Relaxed structures: Pbam Ca2SnO4(010) on P42/mnm GeO2(110)

2 cells of Ca2SnO4(010) on 2 of GeO2(110), with [100] along [001]; the film is strained by +0.1% and −4.8% in the plane and +2.4% along its normal. The learned potential PET-MAD placed the film on the substrate, for up to three pairs of terminations. DFT then relaxed up to 6 Å on each side of the interface, with the rest of the substrate held and the rest of the film rigid, and the same atoms of each slab alone.

The interface (16 Ca, 24 Ge, 80 O and 8 Sn atoms), relaxed in r2SCAN+rVV10:
128
Lattice="5.7505 0 0 0 6.2219 0 0 0 51.2" pbc="T T F"
O 2.872 0.003 6.532
O 5.748 0.003 6.532
O 1.437 1.957 7.63
O 4.312 1.957 7.63
O 1.436 4.259 7.621
O 4.311 4.259 7.621
Ge 1.435 6.22 7.606
Ge 4.31 6.22 7.606
Ge 2.874 3.109 7.916
Ge 5.749 3.109 7.916
O 0 6.217 8.972
O 2.876 6.217 8.972
O 2.875 3.111 9.713
O 5.75 3.111 9.713
Ge 0 6.221 10.844
Ge 2.875 6.221 10.844
O 1.437 1.223 10.898
O 4.312 1.223 10.898
O 1.438 4.997 10.902
O 4.313 4.997 10.902
Ge 1.437 3.11 10.953
Ge 4.313 3.11 10.953
O 0 3.111 12.11
O 2.875 3.111 12.11
O 0 0 12.8
O 2.875 0 12.8
Ge 1.438 0 14.01
Ge 4.313 0 14.01
O 1.438 1.901 14.01
O 4.313 1.901 14.01
Ge 0 3.111 14.01
Ge 2.875 3.111 14.01
O 1.438 4.321 14.01
O 4.313 4.321 14.01
O 0 0 15.22
O 2.875 0 15.22
O 0 3.111 15.911
O 2.875 3.111 15.911
Ge 0 0 17.121
Ge 2.875 0 17.121
O 1.438 1.21 17.121
O 4.313 1.21 17.121
Ge 1.438 3.111 17.121
Ge 4.313 3.111 17.121
O 1.438 5.012 17.121
O 4.313 5.012 17.121
O 0 3.111 18.332
O 2.875 3.111 18.332
O 0 0 19.022
O 2.875 0 19.022
Ge 1.398 0 20.229
Ge 4.353 0 20.228
O 1.446 1.899 20.226
O 4.306 1.903 20.245
Ge 0.005 3.111 20.25
Ge 2.872 3.111 20.226
O 1.447 4.323 20.228
O 4.306 4.319 20.246
O 2.877 -0.001 21.412
O 0.001 6.221 21.471
O 0.015 3.112 22.122
O 2.86 3.113 22.163
Ge 2.873 0 23.159
Ge 4.32 3.111 23.323
Ge 1.448 3.111 23.492
O 1.487 5.046 23.55
O 1.486 1.175 23.551
O 4.266 1.167 23.568
O 4.265 5.054 23.567
Ge 0.03 -0.001 23.847
O 5.696 3.111 24.506
O 2.936 3.111 24.624
O 5.698 6.221 25.635
Ca 4.12 1.658 26.222
Ca 4.123 4.56 26.223
O 5.596 3.107 26.968
O 2.884 6.218 27.347
O 2.793 3.107 27.491
Ca 1.125 1.553 27.652
Ca 1.127 4.66 27.654
O 4.916 1.463 28.96
O 4.916 4.751 28.959
Sn 3.646 3.107 29.326
Sn 3.546 6.218 29.388
O 2.237 1.557 29.803
O 2.237 4.657 29.803
Ca 0.299 1.542 31.158
O 4.341 3.107 31.239
Ca 0.299 4.671 31.158
O 4.31 6.218 31.302
O 1.462 3.108 32.417
O 1.462 6.219 32.417
Ca 3.176 1.554 32.532
Ca 3.176 4.665 32.532
O 5.113 1.536 33.851
O 5.113 4.647 33.851
Sn 0.698 3.094 34.316
Sn 0.698 6.205 34.316
O 2.034 1.542 34.78
O 2.034 4.653 34.78
Ca 3.969 1.521 36.099
Ca 3.969 4.632 36.099
O 5.687 3.08 36.214
O 5.687 6.191 36.214
O 2.812 3.081 37.374
O 2.812 6.192 37.374
Ca 1.093 1.523 37.489
Ca 1.093 4.634 37.489
O 4.909 1.54 38.807
O 4.909 4.651 38.807
Sn 3.574 3.093 39.272
Sn 3.574 6.204 39.272
O 2.234 1.535 39.697
O 2.234 4.646 39.697
Ca 0.306 1.537 40.979
Ca 0.306 4.648 40.979
O 4.332 3.093 41.175
O 4.332 6.204 41.175
O 1.476 3.092 42.237
O 1.476 6.204 42.237
Ca 3.187 1.537 42.511
Ca 3.187 4.648 42.511
O 5.094 1.537 43.772
O 5.094 4.648 43.772
Sn 0.669 3.093 44.085
Sn 0.669 6.204 44.085
O 1.825 1.537 44.704
O 1.825 4.648 44.704

The strained slab of Pbam Ca2SnO4(010) alone (16 Ca, 32 O and 8 Sn atoms), relaxed in r2SCAN+rVV10:
56
Lattice="5.7505 0 0 0 6.2219 0 0 0 32" pbc="T T F"
O 0.005 3.106 6.846
O 0.005 6.216 6.846
Ca 4.243 1.55 6.867
Ca 4.243 4.661 6.868
O 2.866 3.105 7.894
O 2.866 6.216 7.893
Ca 1.132 1.55 8.039
Ca 1.132 4.661 8.039
O 4.907 1.55 9.37
O 4.907 4.661 9.37
Sn 3.576 3.106 9.826
Sn 3.576 6.216 9.826
O 2.241 1.55 10.279
O 2.24 4.661 10.279
Ca 0.303 1.55 11.6
Ca 0.303 4.66 11.6
O 4.335 3.106 11.72
O 4.335 6.217 11.72
O 1.46 3.107 12.866
O 1.46 6.218 12.866
Ca 3.175 1.553 12.981
Ca 3.175 4.664 12.981
O 5.112 1.534 14.3
O 5.112 4.645 14.3
Sn 0.697 3.093 14.764
Sn 0.697 6.204 14.764
O 2.032 1.54 15.229
O 2.032 4.651 15.229
Ca 3.968 1.52 16.548
Ca 3.968 4.631 16.548
O 5.686 3.079 16.663
O 5.686 6.19 16.663
O 2.81 3.079 17.823
O 2.81 6.19 17.823
Ca 1.092 1.522 17.937
Ca 1.092 4.633 17.937
O 4.908 1.539 19.256
O 4.908 4.65 19.256
Sn 3.573 3.092 19.721
Sn 3.573 6.203 19.721
O 2.233 1.533 20.145
O 2.233 4.644 20.145
Ca 0.305 1.536 21.428
Ca 0.305 4.647 21.428
O 4.331 3.091 21.624
O 4.331 6.202 21.624
O 1.475 3.091 22.686
O 1.475 6.202 22.686
Ca 3.186 1.536 22.96
Ca 3.186 4.646 22.96
O 5.092 1.536 24.22
O 5.092 4.647 24.22
Sn 0.667 3.091 24.534
Sn 0.667 6.202 24.534
O 1.824 1.536 25.153
O 1.824 4.647 25.153

The interface (16 Ca, 24 Ge, 80 O and 8 Sn atoms), relaxed in r2SCAN+rVV10:
128
Lattice="5.7505 0 0 0 6.2219 0 0 0 51.2" pbc="T T F"
O 2.872 0.003 6.541
O 5.748 0.003 6.541
O 1.437 1.957 7.639
O 4.312 1.957 7.639
O 1.436 4.259 7.63
O 4.311 4.259 7.63
Ge 1.435 6.22 7.615
Ge 4.31 6.22 7.615
Ge 2.874 3.109 7.925
Ge 5.749 3.109 7.925
O 0 6.217 8.981
O 2.876 6.217 8.981
O 2.875 3.111 9.722
O 5.75 3.111 9.722
O 1.437 1.223 10.906
O 4.312 1.223 10.906
O 1.438 4.997 10.911
O 4.313 4.997 10.911
Ge 0 6.221 10.853
Ge 2.875 6.221 10.853
Ge 1.437 3.11 10.962
Ge 4.313 3.11 10.962
O 0 3.111 12.118
O 2.875 3.111 12.118
O 0 0 12.809
O 2.875 0 12.809
Ge 1.438 0 14.019
Ge 4.313 0 14.019
O 1.438 1.901 14.019
O 4.313 1.901 14.019
Ge 0 3.111 14.019
Ge 2.875 3.111 14.019
O 1.438 4.321 14.019
O 4.313 4.321 14.019
O 0 0 15.229
O 2.875 0 15.229
O 0 3.111 15.92
O 2.875 3.111 15.92
Ge 0 0 17.13
Ge 2.875 0 17.13
O 1.438 1.21 17.13
O 4.313 1.21 17.13
Ge 1.438 3.111 17.13
Ge 4.313 3.111 17.13
O 1.438 5.012 17.13
O 4.313 5.012 17.13
O 0 3.111 18.34
O 2.875 3.111 18.34
O 0 0 19.031
O 2.875 0 19.031
O 1.442 1.888 20.244
O 4.31 1.888 20.239
O 1.442 4.329 20.24
O 4.31 4.33 20.24
Ge 1.436 6.22 20.198
Ge 4.316 6.22 20.194
Ge 0 3.109 20.289
Ge 2.877 3.109 20.303
O 2.881 6.219 21.416
O 5.746 6.219 21.435
O 0.002 3.109 22.143
O 2.882 3.109 22.191
Ge 2.877 6.218 23.214
Ge 0.009 6.218 23.254
O 1.448 1.16 23.441
O 1.448 5.054 23.445
O 4.312 1.152 23.493
Ge 1.426 3.107 23.543
Ge 4.337 3.106 23.487
O 4.312 5.061 23.493
O 2.906 3.105 24.611
O 5.735 3.106 24.579
O 1.442 1.486 26.412
O 1.438 4.728 26.414
Sn 2.629 3.108 26.862
Sn 2.65 6.217 27.058
O 3.961 1.559 27.25
O 3.962 4.654 27.251
Ca 0.117 1.556 28.538
Ca 0.118 4.657 28.539
O 1.851 3.106 28.755
O 1.832 6.218 28.881
O 4.734 3.106 29.873
O 4.718 6.217 29.871
Ca 2.998 1.566 30.074
Ca 2.998 4.646 30.074
O 1.074 1.556 31.356
O 1.074 4.66 31.356
Sn 5.486 3.106 31.781
Sn 5.486 6.217 31.781
O 4.15 1.548 32.246
O 4.15 4.659 32.246
Ca 2.213 1.567 33.564
Ca 2.213 4.678 33.564
O 0.498 0.009 33.679
O 0.498 3.12 33.679
O 3.373 0.01 34.839
O 3.373 3.121 34.839
Ca 5.088 1.567 34.954
Ca 5.088 4.678 34.954
O 1.274 1.548 36.273
O 1.274 4.66 36.273
Sn 2.61 3.107 36.737
Sn 2.61 6.218 36.737
O 3.945 1.554 37.202
O 3.945 4.665 37.202
Ca 0.13 1.534 38.521
Ca 0.13 4.645 38.521
O 1.848 3.093 38.636
O 1.848 6.204 38.636
O 4.723 3.094 39.796
O 4.723 6.205 39.796
Ca 3.005 1.536 39.91
Ca 3.005 4.647 39.91
O 1.064 1.536 41.221
O 1.064 4.647 41.221
Sn 5.481 3.092 41.687
Sn 5.481 6.203 41.687
O 4.149 1.537 42.125
O 4.149 4.648 42.125
Ca 2.182 1.536 43.468
Ca 2.182 4.647 43.468
O 0.446 3.092 43.612
O 0.446 6.203 43.612
Ca 4.823 1.536 44.667
O 3.313 3.092 44.656
Ca 4.823 4.647 44.667
O 3.313 6.203 44.656

The strained slab of Pbam Ca2SnO4(010) alone (16 Ca, 32 O and 8 Sn atoms), relaxed in r2SCAN+rVV10:
56
Lattice="5.7505 0 0 0 6.2219 0 0 0 32" pbc="T T F"
O 1.502 1.55 6.848
O 1.502 4.661 6.847
Sn 2.659 3.105 7.449
Sn 2.659 6.216 7.449
O 3.98 1.55 7.78
O 3.98 4.661 7.781
Ca 0.138 1.55 9.035
Ca 0.139 4.661 9.037
O 1.852 3.105 9.297
O 1.852 6.216 9.297
O 4.745 3.105 10.366
O 4.745 6.216 10.366
Ca 3.019 1.55 10.555
Ca 3.019 4.66 10.555
O 1.095 1.552 11.843
O 1.094 4.663 11.842
Sn 5.506 3.105 12.27
Sn 5.506 6.216 12.27
O 4.171 1.547 12.736
O 4.171 4.658 12.736
Ca 2.234 1.566 14.054
Ca 2.234 4.677 14.054
O 0.519 0.008 14.169
O 0.519 3.119 14.169
O 3.394 0.009 15.329
O 3.394 3.12 15.329
Ca 5.108 1.566 15.444
Ca 5.108 4.677 15.444
O 1.295 1.548 16.762
O 1.295 4.659 16.762
Sn 2.63 3.106 17.227
Sn 2.63 6.217 17.227
O 3.966 1.554 17.692
O 3.966 4.665 17.692
Ca 0.151 1.533 19.01
Ca 0.151 4.644 19.01
O 1.868 3.092 19.125
O 1.868 6.203 19.125
O 4.744 3.093 20.285
O 4.744 6.204 20.285
Ca 3.026 1.535 20.4
Ca 3.026 4.646 20.4
O 1.085 1.536 21.711
O 1.085 4.646 21.711
Sn 5.502 3.091 22.177
Sn 5.502 6.202 22.177
O 4.169 1.536 22.614
O 4.169 4.647 22.614
Ca 2.203 1.536 23.958
Ca 2.203 4.646 23.958
O 0.466 3.091 24.102
O 0.466 6.202 24.102
O 3.334 3.091 25.146
O 3.334 6.202 25.146
Ca 4.844 1.536 25.157
Ca 4.844 4.646 25.157

The interface (16 Ca, 24 Ge, 80 O and 8 Sn atoms), relaxed in r2SCAN+rVV10:
128
Lattice="5.7505 0 0 0 6.2219 0 0 0 51.84" pbc="T T F"
O 2.872 0.003 6.723
O 5.748 0.003 6.723
O 1.437 1.957 7.822
O 4.312 1.957 7.822
O 1.436 4.259 7.812
O 4.311 4.259 7.812
Ge 1.435 6.22 7.798
Ge 4.31 6.22 7.798
Ge 2.874 3.109 8.108
Ge 5.749 3.109 8.108
O 0 6.217 9.163
O 2.876 6.217 9.163
O 2.875 3.111 9.905
O 5.75 3.111 9.905
Ge 0 6.221 11.036
Ge 2.875 6.221 11.036
O 1.437 1.223 11.089
O 4.312 1.223 11.089
Ge 1.437 3.11 11.144
Ge 4.313 3.11 11.144
O 1.438 4.997 11.094
O 4.313 4.997 11.094
O 0 3.111 12.301
O 2.875 3.111 12.301
O 0 0 12.992
O 2.875 0 12.992
Ge 1.438 0 14.202
Ge 4.313 0 14.202
O 1.438 1.901 14.202
O 4.313 1.901 14.202
Ge 0 3.111 14.202
Ge 2.875 3.111 14.202
O 1.438 4.321 14.202
O 4.313 4.321 14.202
O 0 0 15.412
O 2.875 0 15.412
O 0 3.111 16.103
O 2.875 3.111 16.103
Ge 0 0 17.313
Ge 2.875 0 17.313
O 1.438 1.21 17.313
O 4.313 1.21 17.313
Ge 1.438 3.111 17.313
Ge 4.313 3.111 17.313
O 1.438 5.012 17.313
O 4.313 5.012 17.313
O 0 3.111 18.523
O 2.875 3.111 18.523
O 0 0 19.214
O 2.875 0 19.214
Ge 1.443 0 20.382
Ge 4.307 0 20.385
O 1.434 1.889 20.421
O 4.316 1.888 20.419
O 1.434 4.333 20.421
O 4.316 4.335 20.42
Ge 2.876 3.111 20.465
Ge 5.749 3.111 20.472
O 0.004 0.001 21.603
O 2.871 0.001 21.643
O 2.876 3.111 22.314
O 5.745 3.111 22.358
Ge 5.745 0 23.39
Ge 2.886 0 23.487
Ge 1.445 3.111 23.619
O 4.327 5.05 23.649
O 1.422 1.155 23.707
O 4.327 1.172 23.652
Ge 4.296 3.111 23.747
O 1.422 5.067 23.707
O 2.823 3.112 24.735
O 0.043 3.111 24.794
O 4.181 6.213 26.529
Ca 5.651 1.575 26.849
O 4.211 3.101 26.826
Ca 5.65 4.628 26.85
O 1.853 1.536 28.016
O 1.853 4.664 28.016
Sn 3.214 6.211 28.408
Sn 3.197 3.1 28.499
O 4.53 1.504 29.001
O 4.53 4.696 29.002
Ca 0.731 1.534 30.288
Ca 0.731 4.666 30.289
O 2.443 6.211 30.336
O 2.435 3.1 30.375
O 5.316 3.1 31.531
O 5.321 6.211 31.542
Ca 3.603 1.535 31.629
Ca 3.603 4.664 31.629
O 1.67 1.546 32.958
O 1.67 4.657 32.958
Sn 0.335 3.099 33.423
Sn 0.335 6.21 33.423
O 4.749 1.541 33.889
O 4.749 4.652 33.889
Ca 2.813 1.561 35.207
Ca 2.813 4.672 35.207
O 1.098 0.002 35.322
O 1.098 3.113 35.322
O 3.973 0.003 36.481
O 3.973 3.114 36.481
Ca 5.687 1.561 36.596
Ca 5.687 4.672 36.596
O 1.874 1.542 37.915
O 1.874 4.653 37.915
Sn 3.209 3.1 38.38
Sn 3.209 6.211 38.38
O 4.545 1.548 38.844
O 4.545 4.659 38.844
Ca 0.729 1.528 40.163
Ca 0.729 4.638 40.163
O 2.442 3.09 40.26
O 2.442 6.201 40.26
O 5.311 3.088 41.437
O 5.311 6.199 41.437
Ca 3.609 1.535 41.507
Ca 3.609 4.646 41.507
O 1.643 1.532 42.775
O 1.643 4.643 42.775
Sn 0.321 3.088 43.34
Sn 0.321 6.199 43.34
O 4.707 1.533 43.765
O 4.707 4.644 43.765
Ca 2.72 1.531 44.88
Ca 2.72 4.642 44.88
O 1.3 3.087 45.111
O 1.3 6.198 45.111

The strained slab of Pbam Ca2SnO4(010) alone (16 Ca, 32 O and 8 Sn atoms), relaxed in r2SCAN+rVV10:
56
Lattice="5.7505 0 0 0 6.2219 0 0 0 32" pbc="T T F"
O 4.201 3.096 6.777
O 4.201 6.207 6.777
Ca 5.618 1.54 7.022
Ca 5.618 4.651 7.022
O 1.861 1.541 8.12
O 1.861 4.652 8.12
Sn 3.218 3.096 8.546
Sn 3.218 6.207 8.546
O 4.542 1.541 9.115
O 4.542 4.652 9.115
Ca 0.754 1.541 10.402
Ca 0.754 4.652 10.402
O 2.458 3.096 10.452
O 2.458 6.207 10.452
O 5.339 3.096 11.639
O 5.339 6.207 11.639
Ca 3.624 1.541 11.726
Ca 3.624 4.652 11.726
O 1.69 1.544 13.059
O 1.69 4.654 13.059
Sn 0.355 3.096 13.525
Sn 0.355 6.207 13.525
O 4.77 1.538 13.99
O 4.77 4.649 13.99
Ca 2.833 1.558 15.308
Ca 2.833 4.669 15.308
O 1.118 -0.001 15.423
O 1.118 3.111 15.423
O 3.993 0 16.583
O 3.993 3.111 16.583
Ca 5.707 1.558 16.698
Ca 5.707 4.669 16.698
O 1.894 1.539 18.017
O 1.894 4.65 18.017
Sn 3.229 3.098 18.482
Sn 3.229 6.208 18.482
O 4.565 1.545 18.946
O 4.565 4.656 18.946
Ca 0.75 1.525 20.265
Ca 0.75 4.636 20.265
O 2.462 3.087 20.362
O 2.462 6.198 20.362
O 5.331 3.085 21.539
O 5.331 6.196 21.539
Ca 3.629 1.532 21.609
Ca 3.629 4.643 21.609
O 1.663 1.529 22.877
O 1.663 4.64 22.877
Sn 0.341 3.085 23.442
Sn 0.341 6.196 23.442
O 4.728 1.53 23.867
O 4.728 4.641 23.867
Ca 2.74 1.528 24.982
Ca 2.74 4.639 24.982
O 1.32 3.084 25.213
O 1.32 6.195 25.213
